Relaxed point defects in TiNbAl2 (Cmmm)

Each is one defect in a periodic cell, named by the atoms that it adds and removes. Nearby atoms may have rearranged, and its site needn't be the most stable one. Unless it was free, the lattice is the bulk crystal's, which may come from another functional.

One Ti vacancy (Al24Nb12Ti11, net moment 1.8 μB), relaxed in r2SCAN:
47
Lattice="5.6258 -8.2183 0 5.6258 8.2183 0 -5.6258 0 8.4925" pbc="T T T"
Ti 2.813 -4.109 0
Nb 5.626 -4.069 0
Nb 2.762 0 0
Ti 5.626 0 0
Nb 8.489 0 0
Ti 2.813 4.109 0
Nb 5.626 4.069 0
Al 4.223 -6.165 1.398
Al 1.403 -2.053 1.398
Al 4.212 -2.041 1.419
Al 7.04 -2.041 1.419
Al 4.212 2.041 1.419
Al 7.04 2.041 1.419
Al 1.403 2.053 1.398
Al 4.223 6.165 1.398
Ti 2.813 -4.109 2.838
Nb 5.626 -4.115 2.827
Ti 0 0 2.779
Nb 2.801 0 2.824
Nb 8.45 0 2.824
Ti 2.813 4.109 2.838
Nb 5.626 4.115 2.827
Ti 5.626 0 2.866
Al 4.221 -6.167 4.235
Al 1.405 -2.051 4.235
Al 1.405 2.051 4.235
Al 4.221 6.167 4.235
Al 1.405 -6.167 4.257
Al 4.221 -2.051 4.257
Al 4.221 2.051 4.257
Al 1.405 6.167 4.257
Ti 0 0 5.627
Nb 0 -4.115 5.666
Ti 2.813 -4.109 5.655
Nb -2.824 0 5.669
Nb 2.824 0 5.669
Ti 5.626 0 5.713
Nb 0 4.115 5.666
Ti 2.813 4.109 5.655
Al 1.403 -6.165 7.095
Al 4.223 -2.053 7.095
Al -1.414 -2.041 7.074
Al 1.414 -2.041 7.074
Al -1.414 2.041 7.074
Al 1.414 2.041 7.074
Al 4.223 2.053 7.095
Al 1.403 6.165 7.095

One Nb vacancy (Al24Nb11Ti12, net moment 1.2 μB), relaxed in r2SCAN:
47
Lattice="5.6258 -8.2183 0 5.6258 8.2183 0 -5.6258 0 8.4925" pbc="T T T"
Nb 5.626 -4.109 0
Ti 8.439 -4.044 0
Ti 0.039 0 0
Ti 5.587 0 0
Nb 8.439 0 0
Ti 8.439 4.044 0
Nb 5.626 4.109 0
Al 4.229 -6.172 1.426
Al 1.416 -2.046 1.407
Al 4.21 -2.046 1.407
Al 7.023 -2.046 1.426
Al 1.416 2.046 1.407
Al 4.21 2.046 1.407
Al 7.023 2.046 1.426
Al 4.229 6.172 1.426
Ti 2.813 -4.098 2.826
Nb 5.626 -4.109 2.841
Ti 0.005 0 2.829
Nb 2.813 0 2.76
Ti 5.621 0 2.829
Ti 2.813 4.098 2.826
Nb 5.626 4.109 2.841
Nb 8.439 0 2.87
Al 1.408 -2.048 4.233
Al 4.218 -2.048 4.233
Al 1.408 2.048 4.233
Al 4.218 2.048 4.233
Al 1.408 -6.171 4.26
Al -1.408 -2.048 4.26
Al -1.408 2.048 4.26
Al 1.408 6.171 4.26
Nb 2.813 0 5.622
Nb 0 -4.109 5.651
Ti 2.813 -4.12 5.667
Nb -2.813 0 5.732
Ti -0.005 0 5.664
Ti 5.631 0 5.664
Nb 0 4.109 5.651
Ti 2.813 4.12 5.667
Al 1.416 -6.172 7.086
Al -1.416 -2.046 7.086
Al 1.397 -2.046 7.067
Al 4.229 -2.046 7.067
Al -1.416 2.046 7.086
Al 1.397 2.046 7.067
Al 4.229 2.046 7.067
Al 1.416 6.172 7.086

One Al vacancy (Al23Nb12Ti12, net moment 1.6 μB), relaxed in r2SCAN:
47
Lattice="5.6258 -8.2183 0 5.6258 8.2183 0 -5.6258 0 8.4925" pbc="T T T"
Ti 2.83 -4.104 0.014
Ti 5.67 0.002 0.005
Ti 2.84 4.075 0.002
Nb 2.867 0.03 0.065
Al 4.241 -6.195 1.418
Al 4.235 -2.063 1.418
Al 7.038 -2.077 1.407
Al 1.446 -1.992 1.433
Al 4.292 2.083 1.4
Al 7.032 2.055 1.416
Al 4.228 6.183 1.403
Nb 1.489 1.977 1.483
Ti 2.804 -4.164 2.838
Nb 5.625 -4.142 2.832
Ti 5.582 -0.017 2.819
Nb 8.403 0.01 2.834
Ti 2.836 4.124 2.843
Nb 5.661 4.16 2.832
Ti 0.009 0.015 2.869
Al 4.209 -2.051 4.225
Al 4.187 2.044 4.209
Al 7.019 -2.055 4.252
Al -1.408 -2.046 4.262
Al 1.41 -2.037 4.254
Al -1.413 2.044 4.271
Al 7.01 2.049 4.25
Al 1.386 2.054 4.3
Ti 2.807 -4.094 5.646
Nb 2.805 -0.019 5.593
Ti 5.61 0.014 5.623
Nb -0.007 -4.123 5.665
Nb -2.81 -0.007 5.694
Ti -0.002 -0.008 5.697
Nb -0.011 4.118 5.677
Ti 2.805 4.127 5.683
Al 4.206 2.043 7.042
Al 1.426 -6.182 7.095
Al -1.386 -2.066 7.103
Al 1.413 -2.067 7.071
Al 4.225 -2.04 7.064
Al -1.389 2.059 7.088
Al 1.418 2.056 7.064
Al 1.413 6.189 7.09
Ti 0.012 -8.185 8.482
Nb 0.029 -4.168 8.491
Nb 2.812 0.004 8.452
Nb 0.039 4.139 8.486
